Tl3PoF (Pm-3m)

Tl3PoF was derived from Rb3PoF (Pm-3m; itself a constructed crystal) by replacing Rb by Tl.

The geometry is from r2SCAN (VASP, 520 eV cutoff) under symmetry constraints. Values from PBEsol (VASP), the machine-learned potential PET-MAD-S 1.6 and mBEEF (VASP) follow a separate relaxation.

Computing times, on virtual CPUs of a shared Intel Xeon server
Method | k-points | One run
r2SCAN (VASP) | 5×5×5 | 2.1 min on 1 CPU
PBEsol (VASP) | 5×5×5 | 48 s on 1 CPU
mBEEF (VASP) | 5×5×5 | 2.1 min on 1 CPU
mBJ+SOC (VASP) | 5×5×5 | 4 min on 1 CPU
B1WC (VASP) | 3×3×3 | 3.4 min on 2 CPUs
HSE06 (VASP) | 3×3×3 | 3 min on 4 CPUs
PET-MAD-S 1.6 | n/a | under 1 s on 1 CPU
One run is the wall time to compute the 5-atom cell from scratch, at fixed geometry with those k-points, plus any analysis of its bands, orbitals and charges, which differs between methods. Semilocal runs correct the energies, forces and stresses of B1WC (VASP) and HSE06 (VASP) for a coarse k-mesh, and a single run's time leaves them out.

mBEEF is a meta-GGA that was fitted to molecules, solids and adsorption together.

The crystal is cubic (Pm-3m). Its primitive cell in extended XYZ format, in Å:
5
Lattice="0 3.7581 -3.7581 0 3.7581 3.7581 5.3147 0 0" pbc="T T T"
F 2.657 3.758 0
Tl 2.657 1.879 1.879
Tl 2.657 1.879 -1.879
Tl 0 3.758 0
Po 0 0 0

Tl has 2 F at 2.66 and 4 Po at 3.76 Å.

Property | r2SCAN | PBEsol | PET-MAD-S 1.6 | mBEEF
Formation energy (eV/atom) | −0.901 | −0.737 | −0.904 | −0.807
Volume per atom (Å³) | 30.02 | 28.45 | 30.73 | 30.71
Bulk modulus (GPa) | 30 | 33 | 28 | n/a
Shear modulus (GPa) | 13 | 14 | 11 | n/a
Debye temperature from elasticity (K) | 127 | 129 | 116 | n/a
Highest TO phonon at Γ (cm⁻¹) | n/a | 140 | 93 | n/a

It has no band gap in r2SCAN.

At 0 K, PBEsol finds a vibration that is very soft or unstable.